Relaxed surfaces of N2GeSn (I-42d)

Miller indices refer to the conventional cell with roughly a = 5.3 Å, c = 7.7 Å. A slab's termination, or an adsorbate's site, needn't be the most stable one. Unless it was free, the lattice is the bulk crystal's, which may come from another functional.

A (101) slab (6 Ge, 12 N and 6 Sn atoms), relaxed in r2SCAN+rVV10 with the first 8 atoms held:
24
Lattice="5.4071 0 0 -2.5892 4.7468 0 0 0 26.6115" pbc="T T F"
N -1.041 2.223 11.582
Ge 2.589 1.673 11.697
N 1.663 3.192 12.253
Ge -0.114 3.278 12.808
N 2.107 0.354 12.923
Sn 5.178 0.136 13.919
N -0.597 2.595 14.474
Sn 2.475 1.741 15.029
N 1.099 0.054 7.49
N 3.762 1.462 7.535
N 1.29 3.103 7.661
Ge 2.127 4.694 7.697
Ge 2.047 1.499 8.213
Sn -0.643 3.144 8.582
N 1.888 1.137 10.063
Sn -0.168 0.536 10.497
N 1.117 4.686 15.676
Ge -0.373 3.542 16.048
N 1.279 0.285 16.788
Ge 4.85 0.502 17.069
N -0.938 2.3 17.316
N 1.689 4.225 18.47
Sn 2.328 0.074 18.918
Sn 3.156 2.824 19.033
